Relaxed surfaces of Fe3Ni (P4/mmm)

Miller indices refer to the conventional cell with roughly a = 4.0 Å, c = 2.8 Å. A slab's termination, or an adsorbate's site, needn't be the most stable one. Unless it was free, the lattice is the bulk crystal's, which may come from another functional.

A (112) slab (48 Fe and 16 Ni atoms, net moment 152.2 μB), relaxed in r2SCAN with the first 28 atoms held:
64
Lattice="5.6416 0 0 0 12.6966 0 0 0 24.4875" pbc="T T F"
Fe 1.41 3.256 10.304
Fe 4.231 3.256 10.304
Fe 1.41 9.604 10.304
Fe 4.231 9.604 10.304
Ni 0 5.176 10.95
Fe 2.821 5.176 10.95
Ni 0 11.525 10.95
Fe 2.821 11.525 10.95
Fe 1.41 0.749 11.597
Fe 4.231 0.749 11.597
Fe 1.41 7.097 11.597
Fe 4.231 7.097 11.597
Fe 0 2.67 12.244
Ni 2.821 2.67 12.244
Fe 0 9.018 12.244
Ni 2.821 9.018 12.244
Fe 1.41 4.59 12.89
Fe 4.231 4.59 12.89
Fe 1.41 10.939 12.89
Fe 4.231 10.939 12.89
Ni 0 0.163 13.537
Fe 2.821 0.163 13.537
Ni 0 6.511 13.537
Fe 2.821 6.511 13.537
Fe 1.41 2.084 14.184
Fe 4.231 2.084 14.184
Fe 1.41 8.432 14.184
Fe 4.231 8.432 14.184
Fe 0 12.499 7.2
Ni 2.821 0.117 7.292
Fe 1.354 1.922 7.72
Fe 4.288 1.922 7.72
Fe 1.412 8.288 7.823
Fe 4.23 8.288 7.823
Fe 2.821 3.823 8.402
Ni 0 10.152 8.377
Fe 2.821 10.199 8.362
Ni 0 3.812 8.481
Fe 1.414 5.757 8.941
Fe 4.227 5.757 8.941
Fe 1.404 12.093 9.038
Fe 4.238 12.093 9.038
Ni 2.821 1.33 9.632
Ni 2.821 7.642 9.637
Fe 0 1.325 9.669
Fe 0 7.677 9.663
Fe 0 4.01 14.825
Fe 0 10.362 14.819
Ni 2.821 4.046 14.851
Ni 2.821 10.357 14.855
Fe 1.404 12.291 15.45
Fe 4.238 12.291 15.45
Fe 1.414 5.93 15.547
Fe 4.227 5.93 15.547
Ni 0 7.875 16.007
Ni 0 1.536 16.111
Fe 2.821 1.488 16.125
Fe 2.821 7.865 16.086
Fe 1.412 3.399 16.664
Fe 4.23 3.399 16.664
Fe 1.354 9.765 16.768
Fe 4.288 9.765 16.768
Ni 2.821 11.57 17.196
Fe 0 11.885 17.287
